Relaxed structures from a DFT study of C on S's site in free-standing monolayer MoS2 (2H) under 2% biaxial tension

They can include metastable forms and reference structures, such as a clean host or a free molecule. Learned potentials proposed many of the starting structures, and made any amorphous part.

A slab (CMo36S71, charge +2), relaxed in r2SCAN+rVV10:
108
Lattice="19.4144 0 0 -9.7072 16.8134 0 0 0 19" pbc="T T F"
S -0.001 1.868 7.932
S 3.292 1.869 7.925
S 16.122 1.869 7.928
S -1.648 4.718 7.928
S 1.647 4.719 7.926
S -8.062 15.829 7.926
S 8.062 15.829 7.927
S 6.494 1.866 7.986
S 9.708 1.867 8.006
S 12.922 1.866 7.99
S 4.87 4.68 7.985
S 8.096 4.672 8.005
S 11.321 4.672 8.007
S 14.545 4.679 7.989
S -3.245 7.492 7.99
S 0 7.489 7.982
S 3.246 7.492 7.988
S 6.476 7.476 8.005
S 9.708 7.472 8.013
S 12.939 7.476 8.008
S -4.853 10.274 8.007
S -1.618 10.28 8.002
S 1.619 10.28 8.002
S 4.854 10.275 8.006
S 8.088 10.269 8.006
S 11.327 10.269 8.007
S -6.459 13.057 7.988
S -3.231 13.073 8.001
S 0.001 13.076 8.006
S 3.232 13.073 8.002
S 6.459 13.058 7.989
S 9.707 13.058 7.987
S -4.839 15.87 7.98
S -1.612 15.876 8.001
S 1.614 15.877 8.002
S 4.84 15.871 7.983
Mo 1.674 2.834 9.412
Mo 17.741 2.834 9.414
Mo 9.707 16.748 9.412
Mo 3.228 0.004 9.482
Mo 6.473 0.002 9.523
Mo 9.708 -0.002 9.537
Mo 12.942 0.002 9.526
Mo 16.187 0.004 9.485
Mo 4.866 2.796 9.501
Mo 8.091 2.801 9.536
Mo 11.325 2.801 9.538
Mo 14.55 2.796 9.505
Mo -3.236 5.617 9.505
Mo 0 5.595 9.484
Mo 3.237 5.617 9.502
Mo 6.475 5.606 9.532
Mo 9.707 5.603 9.542
Mo 12.94 5.606 9.535
Mo -4.853 8.407 9.538
Mo -1.62 8.406 9.526
Mo 1.621 8.406 9.525
Mo 4.854 8.407 9.536
Mo 8.089 8.407 9.542
Mo 11.326 8.407 9.543
Mo -6.47 11.208 9.537
Mo -3.235 11.209 9.538
Mo 0 11.208 9.537
Mo 3.235 11.209 9.538
Mo 6.471 11.208 9.537
Mo 9.707 11.205 9.533
Mo -8.078 14.003 9.502
Mo -4.854 14.009 9.524
Mo -1.618 14.011 9.536
Mo 1.619 14.011 9.537
Mo 4.855 14.009 9.526
Mo 8.079 14.004 9.503
C 0 1.868 10.081
S 3.197 1.875 11.01
S 16.218 1.874 11.014
S -1.603 4.633 11.013
S 1.605 4.632 11.011
S 4.843 4.663 11.042
S 14.572 4.664 11.046
S 0.001 7.446 11.04
S 9.708 13.089 11.044
S -8.114 15.909 11.011
S -4.876 15.892 11.038
S 4.876 15.891 11.041
S 8.116 15.91 11.013
S 6.461 1.866 11.058
S 9.707 1.866 11.07
S 12.953 1.866 11.061
S 8.085 4.668 11.07
S 11.328 4.668 11.072
S -3.228 7.465 11.061
S 3.229 7.464 11.059
S 6.468 7.469 11.07
S 9.707 7.472 11.075
S 12.946 7.47 11.072
S -4.852 10.276 11.071
S -1.616 10.268 11.067
S 1.617 10.268 11.066
S 4.853 10.275 11.07
S 8.09 10.278 11.071
S 11.325 10.279 11.071
S -6.474 13.087 11.059
S -3.241 13.082 11.066
S 0 13.077 11.069
S 3.241 13.081 11.067
S 6.475 13.086 11.06
S -1.625 15.881 11.065
S 1.624 15.881 11.066

A slab (CMo36S71, charge +1, net moment 1 μB), relaxed in r2SCAN+rVV10:
108
Lattice="19.4144 0 0 -9.7072 16.8134 0 0 0 19" pbc="T T F"
S 0 1.868 7.919
S 3.285 1.867 7.941
S 16.13 1.867 7.942
S -1.641 4.713 7.942
S 1.641 4.713 7.941
S -8.064 15.837 7.941
S 8.064 15.837 7.941
S 6.49 1.866 7.995
S 9.708 1.868 8.01
S 12.925 1.866 7.995
S 4.866 4.677 7.994
S 8.094 4.671 8.01
S 11.321 4.671 8.01
S 14.549 4.677 7.995
S -3.244 7.489 7.996
S 0 7.488 7.988
S 3.244 7.489 7.995
S 6.475 7.475 8.01
S 9.707 7.472 8.015
S 12.94 7.475 8.01
S -4.853 10.274 8.01
S -1.619 10.279 8.006
S 1.619 10.28 8.005
S 4.854 10.275 8.01
S 8.089 10.27 8.01
S 11.326 10.27 8.01
S -6.461 13.061 7.995
S -3.232 13.074 8.005
S 0 13.077 8.009
S 3.232 13.074 8.005
S 6.461 13.061 7.995
S 9.707 13.063 7.994
S -4.84 15.871 7.988
S -1.613 15.877 8.005
S 1.613 15.877 8.005
S 4.84 15.871 7.988
Mo 1.659 2.826 9.432
Mo 17.755 2.826 9.432
Mo 9.707 16.765 9.432
Mo 3.231 0.002 9.497
Mo 6.473 0.001 9.532
Mo 9.707 -0.001 9.543
Mo 12.941 0.001 9.533
Mo 16.183 0.002 9.498
Mo 4.862 2.795 9.513
Mo 8.09 2.801 9.542
Mo 11.325 2.801 9.543
Mo 14.553 2.795 9.514
Mo -3.234 5.615 9.514
Mo 0 5.599 9.498
Mo 3.234 5.615 9.513
Mo 6.474 5.605 9.539
Mo 9.707 5.603 9.547
Mo 12.941 5.605 9.54
Mo -4.853 8.407 9.543
Mo -1.62 8.407 9.533
Mo 1.62 8.407 9.532
Mo 4.853 8.407 9.542
Mo 8.089 8.407 9.547
Mo 11.326 8.407 9.547
Mo -6.471 11.209 9.543
Mo -3.235 11.209 9.543
Mo 0 11.208 9.542
Mo 3.235 11.209 9.543
Mo 6.471 11.208 9.543
Mo 9.707 11.206 9.539
Mo -8.079 14.007 9.513
Mo -4.854 14.009 9.532
Mo -1.618 14.011 9.541
Mo 1.618 14.011 9.542
Mo 4.854 14.009 9.532
Mo 8.079 14.007 9.513
C 0 1.868 10.135
S 3.198 1.872 11.026
S 16.217 1.871 11.027
S -1.602 4.635 11.026
S 1.603 4.635 11.026
S -8.112 15.91 11.026
S 8.112 15.91 11.026
S 6.462 1.865 11.068
S 9.707 1.867 11.077
S 12.952 1.865 11.069
S 4.843 4.664 11.055
S 8.086 4.669 11.078
S 11.329 4.669 11.078
S 14.572 4.664 11.055
S -3.229 7.465 11.069
S 0 7.452 11.052
S 3.229 7.465 11.069
S 6.469 7.47 11.078
S 9.707 7.472 11.081
S 12.946 7.47 11.078
S -4.852 10.275 11.078
S -1.616 10.27 11.074
S 1.617 10.27 11.074
S 4.853 10.275 11.077
S 8.09 10.278 11.078
S 11.325 10.278 11.078
S -6.474 13.086 11.069
S -3.239 13.08 11.074
S 0 13.077 11.076
S 3.239 13.08 11.074
S 6.474 13.086 11.069
S 9.707 13.089 11.055
S -4.871 15.889 11.052
S -1.623 15.88 11.074
S 1.623 15.88 11.074
S 4.871 15.889 11.052

A slab (CMo36S71), relaxed in r2SCAN+rVV10:
108
Lattice="19.4144 0 0 -9.7072 16.8134 0 0 0 19" pbc="T T F"
S 0 1.868 7.885
S 3.271 1.859 7.985
S 6.486 1.865 8.029
S 9.708 1.868 8.04
S 12.93 1.865 8.029
S 16.144 1.859 7.985
S -1.628 4.705 7.985
S 1.629 4.705 7.985
S 4.859 4.673 8.025
S 8.092 4.671 8.04
S 11.323 4.671 8.04
S 14.556 4.673 8.026
S -3.24 7.486 8.029
S 0 7.493 8.019
S 3.241 7.486 8.029
S 6.474 7.474 8.04
S 9.708 7.472 8.044
S 12.941 7.474 8.04
S -4.853 10.274 8.04
S -1.618 10.281 8.036
S 1.619 10.281 8.036
S 4.854 10.274 8.04
S 8.09 10.272 8.04
S 11.326 10.272 8.04
S -6.462 13.066 8.029
S -3.23 13.073 8.036
S 0.001 13.077 8.039
S 3.231 13.073 8.036
S 6.463 13.066 8.029
S 9.707 13.071 8.025
S -8.064 15.853 7.985
S -4.835 15.869 8.019
S -1.611 15.876 8.036
S 1.612 15.876 8.036
S 4.836 15.869 8.019
S 8.064 15.852 7.985
Mo -1.619 2.803 9.475
Mo 1.619 2.803 9.475
Mo 4.854 2.793 9.547
Mo 14.561 2.793 9.548
Mo -3.228 5.609 9.548
Mo 0 5.61 9.536
Mo 3.229 5.609 9.548
Mo -8.081 14.015 9.548
Mo 8.082 14.015 9.548
Mo -9.707 16.812 9.475
Mo -6.466 16.81 9.536
Mo 6.467 16.81 9.536
Mo 9.708 -0.001 9.575
Mo 8.09 2.801 9.575
Mo 11.326 2.801 9.575
Mo 6.47 5.603 9.571
Mo 9.708 5.603 9.579
Mo 12.945 5.603 9.572
Mo -4.853 8.406 9.575
Mo -1.618 8.41 9.566
Mo 1.619 8.41 9.566
Mo 4.854 8.406 9.574
Mo 8.089 8.407 9.579
Mo 11.326 8.407 9.579
Mo -6.471 11.209 9.575
Mo -3.235 11.209 9.575
Mo 0 11.209 9.574
Mo 3.236 11.209 9.575
Mo 6.472 11.209 9.575
Mo 9.708 11.21 9.572
Mo -4.85 14.009 9.566
Mo -1.617 14.01 9.574
Mo 1.618 14.01 9.575
Mo 4.851 14.009 9.566
Mo -3.232 16.812 9.566
Mo 3.233 16.812 9.566
C 0.001 1.868 10.269
S 3.196 1.866 11.06
S 6.462 1.865 11.101
S 9.708 1.867 11.112
S 12.954 1.865 11.102
S 16.219 1.865 11.061
S -1.595 4.637 11.061
S 1.596 4.637 11.06
S 4.839 4.662 11.091
S 8.085 4.669 11.112
S 11.33 4.669 11.112
S 14.576 4.662 11.092
S -3.228 7.465 11.102
S 0.001 7.463 11.092
S 3.229 7.465 11.102
S 6.469 7.469 11.112
S 9.708 7.472 11.115
S 12.947 7.469 11.112
S -4.853 10.275 11.112
S -1.617 10.272 11.109
S 1.617 10.272 11.109
S 4.854 10.274 11.112
S 8.091 10.279 11.112
S 11.324 10.279 11.112
S -6.474 13.087 11.102
S -3.237 13.079 11.109
S 0 13.077 11.111
S 3.238 13.079 11.11
S 6.475 13.087 11.102
S 9.708 13.094 11.091
S -8.107 15.915 11.06
S -4.862 15.884 11.092
S -1.62 15.879 11.109
S 1.621 15.879 11.11
S 4.863 15.884 11.092
S 8.108 15.915 11.06

A slab (CMo36S71), relaxed in r2SCAN+rVV10:
108
Lattice="19.4144 0 0 -9.7072 16.8134 0 0 0 19" pbc="T T F"
S 0 1.868 7.887
S 3.271 1.86 7.984
S 6.486 1.866 8.027
S 9.708 1.868 8.038
S 12.93 1.866 8.028
S 16.144 1.859 7.985
S -1.628 4.705 7.985
S 1.629 4.705 7.985
S 4.859 4.673 8.025
S 8.092 4.671 8.038
S 11.323 4.671 8.038
S 14.556 4.673 8.025
S -3.24 7.485 8.028
S 0.001 7.492 8.018
S 3.241 7.485 8.028
S 6.474 7.474 8.038
S 9.708 7.472 8.042
S 12.942 7.474 8.038
S -4.853 10.274 8.038
S -1.618 10.281 8.034
S 1.619 10.281 8.034
S 4.854 10.274 8.038
S 8.09 10.272 8.038
S 11.326 10.272 8.038
S -6.462 13.066 8.027
S -3.23 13.073 8.034
S 0.001 13.077 8.036
S 3.231 13.073 8.034
S 6.463 13.066 8.028
S 9.708 13.071 8.024
S -8.064 15.853 7.984
S -4.836 15.869 8.018
S -1.612 15.877 8.034
S 1.613 15.877 8.034
S 4.837 15.869 8.018
S 8.065 15.853 7.985
Mo -1.62 2.803 9.476
Mo 1.621 2.803 9.475
Mo 4.855 2.794 9.547
Mo 14.561 2.794 9.548
Mo -3.228 5.609 9.548
Mo 0.001 5.609 9.536
Mo 3.229 5.609 9.547
Mo -8.081 14.014 9.547
Mo 8.082 14.014 9.547
Mo -9.707 16.81 9.475
Mo -6.467 16.811 9.536
Mo 6.468 16.811 9.536
Mo 6.475 -0.002 9.564
Mo 9.708 -0.001 9.573
Mo 12.94 -0.002 9.565
Mo 8.09 2.802 9.573
Mo 11.326 2.802 9.573
Mo 6.471 5.603 9.57
Mo 9.708 5.604 9.577
Mo 12.945 5.603 9.57
Mo -4.853 8.407 9.573
Mo -1.618 8.41 9.565
Mo 1.619 8.41 9.565
Mo 4.854 8.406 9.573
Mo 8.089 8.407 9.577
Mo 11.326 8.407 9.577
Mo -6.471 11.209 9.573
Mo -3.235 11.209 9.573
Mo 0.001 11.209 9.572
Mo 3.236 11.209 9.573
Mo 6.472 11.209 9.573
Mo 9.708 11.21 9.57
Mo -4.85 14.009 9.564
Mo -1.617 14.01 9.572
Mo 1.618 14.01 9.572
Mo 4.851 14.009 9.565
C 0.001 1.868 10.267
S 3.197 1.865 11.06
S 6.462 1.865 11.1
S 9.708 1.867 11.11
S 12.953 1.865 11.101
S 16.219 1.866 11.061
S -1.596 4.637 11.061
S 1.597 4.637 11.061
S 4.84 4.662 11.09
S 8.086 4.669 11.11
S 11.33 4.669 11.11
S 14.575 4.662 11.091
S -3.228 7.465 11.101
S 0.001 7.463 11.091
S 3.229 7.465 11.101
S 6.469 7.469 11.11
S 9.708 7.472 11.113
S 12.947 7.469 11.11
S -4.853 10.275 11.11
S -1.616 10.272 11.108
S 1.618 10.272 11.108
S 4.854 10.275 11.11
S 8.091 10.279 11.11
S 11.325 10.279 11.11
S -6.474 13.086 11.1
S -3.237 13.079 11.107
S 0 13.077 11.109
S 3.238 13.079 11.107
S 6.475 13.086 11.1
S 9.708 13.093 11.09
S -8.107 15.914 11.06
S -4.861 15.884 11.09
S -1.62 15.879 11.107
S 1.621 15.879 11.107
S 4.862 15.884 11.091
S 8.108 15.914 11.061

A slab (CMo36S71), relaxed in r2SCAN+rVV10:
108
Lattice="19.4144 0 0 -9.7072 16.8134 0 0 0 19" pbc="T T F"
S 0 1.868 7.889
S 3.27 1.86 7.984
S 6.485 1.865 8.026
S 9.707 1.868 8.036
S 12.929 1.865 8.026
S 16.144 1.859 7.985
S -1.628 4.704 7.985
S 1.628 4.704 7.984
S 4.859 4.673 8.023
S 8.092 4.671 8.036
S 11.323 4.671 8.036
S 14.556 4.673 8.024
S -3.24 7.485 8.026
S 0 7.492 8.017
S 3.241 7.485 8.026
S 6.473 7.474 8.036
S 9.707 7.472 8.04
S 12.941 7.474 8.036
S -4.854 10.274 8.036
S -1.619 10.28 8.032
S 1.619 10.28 8.032
S 4.854 10.274 8.036
S 8.089 10.273 8.036
S 11.325 10.272 8.036
S -6.463 13.066 8.026
S -3.231 13.073 8.032
S 0 13.077 8.034
S 3.231 13.073 8.032
S 6.463 13.066 8.026
S 9.707 13.071 8.023
S -8.065 15.853 7.984
S -4.836 15.869 8.016
S -1.612 15.877 8.032
S 1.612 15.877 8.032
S 4.837 15.869 8.017
S 8.065 15.853 7.985
Mo 1.621 2.803 9.476
Mo 4.855 2.793 9.545
Mo 14.56 2.793 9.546
Mo 17.794 2.803 9.477
Mo -3.228 5.609 9.546
Mo 0 5.609 9.535
Mo 3.229 5.609 9.546
Mo -8.081 14.015 9.546
Mo 8.082 14.015 9.546
Mo -9.707 16.81 9.476
Mo -6.467 16.81 9.534
Mo 6.467 16.81 9.535
Mo 6.475 -0.002 9.562
Mo 9.707 -0.001 9.571
Mo 12.94 -0.002 9.563
Mo 8.089 2.801 9.571
Mo 11.325 2.801 9.571
Mo 6.47 5.603 9.568
Mo 9.707 5.603 9.574
Mo 12.945 5.603 9.568
Mo -4.853 8.406 9.571
Mo -1.618 8.41 9.563
Mo 1.619 8.41 9.563
Mo 4.853 8.406 9.571
Mo 8.089 8.407 9.574
Mo 11.326 8.407 9.575
Mo -6.471 11.209 9.571
Mo -3.235 11.209 9.571
Mo 0 11.209 9.57
Mo 3.235 11.209 9.571
Mo 6.471 11.209 9.571
Mo 9.707 11.21 9.568
Mo -4.851 14.008 9.563
Mo -1.617 14.01 9.57
Mo 1.617 14.01 9.57
Mo 4.851 14.008 9.563
C 0 1.868 10.267
S 3.197 1.865 11.06
S 6.462 1.865 11.098
S 9.707 1.867 11.108
S 12.952 1.865 11.099
S 16.217 1.865 11.061
S -1.596 4.638 11.061
S 1.596 4.637 11.06
S 4.84 4.662 11.088
S 8.085 4.669 11.108
S 11.329 4.669 11.108
S 14.575 4.662 11.089
S -3.229 7.466 11.099
S 0 7.463 11.09
S 3.229 7.465 11.099
S 6.468 7.469 11.108
S 9.707 7.472 11.111
S 12.946 7.469 11.108
S -4.853 10.275 11.108
S -1.617 10.272 11.106
S 1.617 10.272 11.106
S 4.853 10.275 11.108
S 8.091 10.279 11.108
S 11.324 10.279 11.108
S -6.474 13.086 11.099
S -3.237 13.079 11.106
S 0 13.077 11.107
S 3.237 13.078 11.106
S 6.474 13.086 11.099
S 9.707 13.093 11.089
S -8.106 15.914 11.06
S -4.861 15.883 11.089
S -1.62 15.879 11.105
S 1.62 15.879 11.106
S 4.861 15.883 11.09
S 8.107 15.914 11.06

A slab (CMo36S71), relaxed in HSE06:
108
Lattice="19.28 0 0 -9.64 16.697 0 0 0 19" pbc="T T F"
S 0.001 1.855 7.927
S 3.265 1.854 7.943
S 16.016 1.854 7.943
S -1.631 4.683 7.943
S 1.632 4.683 7.943
S -8.006 15.725 7.943
S 8.006 15.725 7.943
S 6.447 1.853 7.997
S 9.64 1.855 8.012
S 12.833 1.853 7.997
S 4.834 4.646 7.997
S 8.038 4.64 8.013
S 11.242 4.64 8.012
S 14.446 4.646 7.997
S -3.222 7.439 7.997
S 0 7.438 7.99
S 3.222 7.439 7.997
S 6.431 7.424 8.013
S 9.64 7.421 8.018
S 12.849 7.424 8.013
S -4.82 10.204 8.012
S -1.607 10.21 8.006
S 1.607 10.21 8.006
S 4.82 10.204 8.012
S 8.033 10.198 8.013
S 11.248 10.199 8.013
S -6.415 12.97 7.997
S -3.208 12.983 8.006
S 0 12.986 8.01
S 3.209 12.983 8.006
S 6.415 12.97 7.997
S 9.64 12.971 7.997
S -4.805 15.761 7.99
S -1.601 15.767 8.006
S 1.601 15.767 8.006
S 4.805 15.761 7.99
Mo 1.649 2.807 9.428
Mo 17.632 2.807 9.428
Mo 9.64 16.648 9.428
Mo 3.21 0.002 9.492
Mo 6.43 0.001 9.528
Mo 9.64 -0.001 9.538
Mo 12.85 0.001 9.527
Mo 16.071 0.002 9.492
Mo 4.83 2.775 9.509
Mo 8.035 2.782 9.539
Mo 11.246 2.782 9.539
Mo 14.451 2.776 9.509
Mo -3.212 5.577 9.509
Mo 0 5.561 9.492
Mo 3.212 5.578 9.509
Mo 6.43 5.567 9.536
Mo 9.64 5.565 9.544
Mo 12.851 5.567 9.536
Mo -4.82 8.35 9.539
Mo 4.82 8.35 9.539
Mo 8.033 8.349 9.545
Mo 11.247 8.349 9.545
Mo -1.609 8.351 9.527
Mo 1.609 8.351 9.527
Mo -6.426 11.13 9.539
Mo -3.212 11.132 9.538
Mo 0 11.131 9.537
Mo 3.212 11.132 9.538
Mo 6.426 11.13 9.539
Mo 9.64 11.128 9.536
Mo -8.022 13.909 9.509
Mo -4.819 13.911 9.528
Mo -1.607 13.914 9.537
Mo 1.607 13.914 9.537
Mo 4.819 13.911 9.527
Mo 8.022 13.909 9.509
C 0.001 1.855 10.129
S 3.18 1.859 11.015
S 16.101 1.859 11.015
S -1.593 4.607 11.015
S 1.594 4.607 11.015
S 4.81 4.632 11.045
S 14.47 4.632 11.044
S 0 7.402 11.04
S 9.64 12.998 11.045
S -8.054 15.797 11.015
S -4.836 15.779 11.041
S 4.836 15.779 11.04
S 8.053 15.796 11.015
S 6.419 1.853 11.058
S 9.64 1.853 11.068
S 12.861 1.853 11.058
S 8.03 4.636 11.069
S 11.25 4.636 11.069
S -3.207 7.415 11.058
S 3.207 7.416 11.058
S 6.424 7.419 11.069
S 9.64 7.421 11.073
S 12.856 7.419 11.069
S -4.818 10.204 11.068
S -1.605 10.199 11.064
S 1.605 10.199 11.064
S 4.819 10.204 11.068
S 8.034 10.207 11.069
S 11.246 10.207 11.07
S -6.428 12.994 11.058
S -3.216 12.99 11.064
S 0 12.986 11.065
S 3.216 12.99 11.063
S 6.428 12.994 11.058
S -1.611 15.77 11.064
S 1.611 15.77 11.064

A slab (CMo36S71, charge -1, net moment 1 μB), relaxed in r2SCAN+rVV10:
108
Lattice="19.4144 0 0 -9.7072 16.8134 0 0 0 19" pbc="T T F"
S 0.001 1.868 7.86
S 3.247 1.859 8.022
S 16.168 1.859 8.021
S -1.615 4.684 8.021
S 1.617 4.684 8.022
S 0.001 7.484 8.049
S -8.076 15.874 8.021
S -4.843 15.873 8.049
S 4.844 15.873 8.049
S 8.077 15.874 8.021
S 6.476 1.865 8.058
S 9.708 1.866 8.068
S 12.94 1.865 8.058
S 4.854 4.67 8.052
S 8.09 4.668 8.067
S 11.326 4.668 8.067
S 14.562 4.67 8.052
S -3.234 7.477 8.058
S 3.235 7.477 8.058
S 6.47 7.473 8.067
S 9.708 7.472 8.07
S 12.945 7.473 8.067
S -4.851 10.275 8.068
S -1.617 10.279 8.065
S 1.618 10.279 8.065
S 4.852 10.275 8.068
S 8.088 10.275 8.067
S 11.327 10.275 8.067
S -6.466 13.075 8.058
S -3.231 13.075 8.065
S 0 13.077 8.068
S 3.232 13.075 8.065
S 6.467 13.075 8.058
S 9.708 13.078 8.052
S -1.614 15.877 8.065
S 1.615 15.876 8.065
Mo 0 0.068 9.512
Mo -1.558 2.768 9.512
Mo 1.559 2.768 9.512
Mo 3.236 0 9.568
Mo 16.18 0 9.568
Mo 4.845 2.798 9.578
Mo 8.087 2.799 9.601
Mo 11.329 2.799 9.601
Mo 14.571 2.798 9.578
Mo -3.227 5.598 9.578
Mo 0.001 5.603 9.568
Mo 3.228 5.598 9.578
Mo 6.467 5.601 9.598
Mo 9.708 5.602 9.604
Mo 12.949 5.601 9.598
Mo -4.848 8.405 9.601
Mo -1.615 8.406 9.595
Mo 1.616 8.406 9.595
Mo 4.849 8.405 9.601
Mo 8.088 8.407 9.604
Mo 11.327 8.407 9.604
Mo -6.47 11.213 9.601
Mo -3.234 11.209 9.603
Mo 0.001 11.209 9.603
Mo 3.235 11.209 9.603
Mo 6.471 11.213 9.601
Mo 9.708 11.215 9.597
Mo -8.09 14.021 9.578
Mo -4.852 14.013 9.595
Mo -1.617 14.01 9.603
Mo 1.618 14.01 9.603
Mo 4.853 14.013 9.595
Mo 8.091 14.021 9.577
Mo -3.237 16.811 9.595
Mo 0.001 16.811 9.603
Mo 3.238 16.811 9.595
C 0.001 1.868 10.498
S 3.179 1.869 11.093
S 6.454 1.866 11.129
S 9.708 1.867 11.138
S 12.962 1.866 11.129
S 16.237 1.869 11.093
S -1.59 4.619 11.093
S 1.591 4.619 11.093
S 4.835 4.659 11.12
S 8.084 4.667 11.136
S 11.332 4.667 11.136
S 14.58 4.659 11.12
S -3.225 7.457 11.129
S 0.001 7.457 11.123
S 3.226 7.457 11.129
S 6.466 7.469 11.136
S 9.708 7.472 11.139
S 12.949 7.468 11.136
S -4.852 10.275 11.138
S -1.616 10.27 11.137
S 1.617 10.27 11.137
S 4.853 10.275 11.138
S 8.09 10.281 11.136
S 11.325 10.281 11.136
S -6.479 13.093 11.128
S -3.238 13.08 11.137
S 0.001 13.077 11.14
S 3.239 13.08 11.137
S 6.48 13.093 11.128
S 9.708 13.098 11.12
S -8.119 15.928 11.093
S -4.867 15.887 11.123
S -1.622 15.88 11.137
S 1.623 15.88 11.137
S 4.868 15.887 11.122
S 8.12 15.928 11.093

A slab (CMo36S71, charge -1, net moment 1 μB), relaxed in HSE06:
108
Lattice="19.28 0 0 -9.64 16.697 0 0 0 19" pbc="T T F"
S 0.001 1.855 7.873
S 3.226 1.846 8.025
S 16.055 1.845 8.024
S -1.604 4.653 8.024
S 1.605 4.653 8.025
S -8.019 15.764 8.025
S 8.019 15.763 8.025
S 6.43 1.852 8.062
S 9.64 1.854 8.072
S 12.851 1.852 8.062
S 4.82 4.638 8.056
S 8.034 4.636 8.072
S 11.247 4.636 8.071
S 14.46 4.638 8.056
S -3.212 7.425 8.062
S 0 7.433 8.053
S 3.213 7.425 8.062
S 6.426 7.422 8.072
S 9.64 7.421 8.075
S 12.855 7.422 8.072
S -4.818 10.204 8.072
S -1.606 10.207 8.07
S 1.606 10.207 8.07
S 4.819 10.204 8.072
S 8.032 10.204 8.072
S 11.248 10.204 8.072
S -6.422 12.985 8.062
S -3.21 12.985 8.07
S 0 12.986 8.072
S 3.21 12.985 8.07
S 6.423 12.985 8.062
S 9.64 12.986 8.056
S -4.809 15.763 8.053
S -1.604 15.767 8.07
S 1.604 15.767 8.069
S 4.81 15.763 8.053
Mo 0 0.063 9.507
Mo -1.552 2.751 9.505
Mo 1.551 2.751 9.508
Mo 3.213 0.001 9.563
Mo 6.425 -0.001 9.591
Mo 9.64 -0.001 9.599
Mo 16.067 0 9.564
Mo 4.811 2.78 9.574
Mo 8.03 2.78 9.597
Mo 11.25 2.78 9.597
Mo 14.47 2.78 9.574
Mo -3.206 5.559 9.574
Mo 0 5.565 9.564
Mo 3.207 5.559 9.574
Mo 6.422 5.563 9.594
Mo 9.64 5.564 9.6
Mo 12.858 5.563 9.594
Mo -4.816 8.347 9.597
Mo -1.604 8.348 9.591
Mo 1.605 8.348 9.591
Mo 4.816 8.347 9.597
Mo 8.032 8.349 9.6
Mo 11.248 8.349 9.6
Mo -6.426 11.135 9.597
Mo -3.212 11.132 9.599
Mo 0 11.132 9.599
Mo 3.212 11.132 9.599
Mo 6.426 11.135 9.597
Mo 9.64 11.137 9.594
Mo -8.035 13.923 9.574
Mo -4.819 13.916 9.591
Mo -1.606 13.914 9.599
Mo 1.606 13.914 9.599
Mo 4.82 13.916 9.591
Mo 8.035 13.923 9.574
Mo 3.215 16.695 9.591
C 0.001 1.855 10.492
S 3.157 1.857 11.081
S 6.409 1.854 11.116
S 9.64 1.854 11.125
S 12.872 1.854 11.116
S 16.125 1.857 11.08
S -1.579 4.587 11.08
S 1.58 4.588 11.081
S 4.802 4.627 11.108
S 8.028 4.635 11.124
S 11.253 4.635 11.124
S 14.479 4.627 11.108
S -3.203 7.405 11.116
S 0 7.405 11.11
S 3.204 7.406 11.116
S 6.421 7.417 11.124
S 9.64 7.421 11.127
S 12.859 7.417 11.124
S -4.819 10.204 11.125
S -1.606 10.199 11.124
S 1.606 10.199 11.124
S 4.82 10.204 11.125
S 8.034 10.21 11.124
S 11.246 10.21 11.124
S -6.435 13.003 11.116
S -3.217 12.989 11.124
S 0 12.986 11.127
S 3.217 12.99 11.124
S 6.435 13.003 11.116
S 9.64 13.008 11.108
S -8.063 15.818 11.08
S -4.834 15.778 11.11
S -1.611 15.771 11.124
S 1.611 15.771 11.124
S 4.834 15.777 11.11
S 8.063 15.818 11.081
